Relaxed structures from a DFT study of gaseous MoO(OMe)2; name: dimethoxooxomolybdenum

They can include metastable forms and fragments. An ion may have rearranged or come apart. Learned potentials proposed many of the starting structures.

The neutral form of MoO(OMe)2 (2 C, 6 H, 1 Mo and 3 O atoms, singlet), relaxed in ωB97X-D3(BJ):
12
pbc="F F F"
Mo -0.064 1.07 -0.225
O -0.061 2.707 -0.508
C -0.505 0.128 2.832
O -0.335 0.554 1.506
H -1.427 -0.454 2.91
H -0.567 0.995 3.495
H 0.342 -0.496 3.127
C 0.537 -0.942 -2.67
O 0.255 0.008 -1.676
H 0.984 -0.447 -3.535
H -0.391 -1.432 -2.974
H 1.231 -1.692 -2.281

The cation of MoO(OMe)2 (2 C, 6 H, 1 Mo and 3 O atoms, charge +1, doublet), relaxed in ωB97X-D3(BJ):
12
pbc="F F F"
Mo -0.825 0.71 -0.298
O -0.425 2.284 -0.533
C -0.346 0.217 2.784
O -0.787 0.207 1.414
H -1.193 -0.098 3.391
H -0.034 1.227 3.046
H 0.476 -0.492 2.878
C 0.685 -0.833 -2.597
O -0.218 -0.385 -1.57
H 1.126 0.036 -3.083
H 0.095 -1.416 -3.303
H 1.445 -1.458 -2.129

The anion of MoO(OMe)2 (2 C, 6 H, 1 Mo and 3 O atoms, charge -1, doublet), relaxed in ωB97X-D3(BJ):
12
pbc="F F F"
Mo 0.366 1.175 -0.147
O -0.474 2.575 -0.597
C -0.553 0.089 2.549
O 0.441 0.576 1.708
H -0.905 -0.908 2.24
H -1.433 0.748 2.584
H -0.164 0.001 3.578
C 0.523 -0.871 -2.405
O 1.126 -0.039 -1.469
H -0.205 -0.337 -3.033
H -0.01 -1.71 -1.931
H 1.288 -1.299 -3.076
